Relaxed structures from a DFT study of the aqueous cleavage of the Si-Si bond of SiH2(OH)-SiH2CH3 (a cluster model of carbon-doped silicon) by water; 3 further explicit waters

They can include metastable forms and fragments. Learned potentials proposed many of the starting structures.

The reactants' complex (1 C, 16 H, 5 O and 2 Si atoms, singlet), relaxed in B3LYP-D4 in a continuum of water:
24
pbc="F F F"
C 1.087 1.608 1.58
Si -0.375 2.123 0.524
Si -2.196 0.649 0.728
O -1.81 -0.908 0.271
O 2.36 -1.496 -0.255
O -1.245 -1.368 -2.376
O 1.24 -0.235 -2.4
O 0.292 -2.06 1.408
H 1.907 2.339 1.497
H 1.464 0.625 1.26
H 0.791 1.536 2.639
H -0.848 3.484 0.913
H 0.027 2.201 -0.911
H -3.318 1.052 -0.159
H -2.703 0.655 2.131
H -1.025 -1.341 0.721
H 1.98 -1.038 -1.049
H 2.791 -2.291 -0.603
H -1.524 -1.215 -1.441
H -1.916 -0.924 -2.917
H 0.318 -0.597 -2.44
H 1.128 0.708 -2.203
H 1.073 -1.863 0.824
H 0.502 -1.644 2.258

The products' complex (1 C, 16 H, 5 O and 2 Si atoms, singlet), relaxed in B3LYP-D4 in a continuum of water:
24
pbc="F F F"
C -0.124 -0.824 -1.885
Si 1.356 0.249 -2.273
Si 0.723 1.241 1.9
O 1.677 0.074 1.254
O -0.858 1.113 1.437
O -1.718 2.261 -0.832
O -1.839 -1.487 1.513
O 0.732 -2.45 1.484
H 0.006 -1.831 -2.313
H -1.042 -0.387 -2.31
H -0.258 -0.923 -0.798
H 1.475 0.457 -3.743
H 1.242 1.59 -1.642
H 0.693 1.133 3.377
H 1.294 2.53 1.453
H 1.389 -0.876 1.33
H 2.621 -0.378 -1.81
H -1.151 1.513 0.572
H -0.996 2.76 -1.245
H -1.955 1.589 -1.491
H -1.59 -0.534 1.515
H -2.315 -1.626 2.345
H -0.233 -2.226 1.487
H 0.87 -2.967 0.676
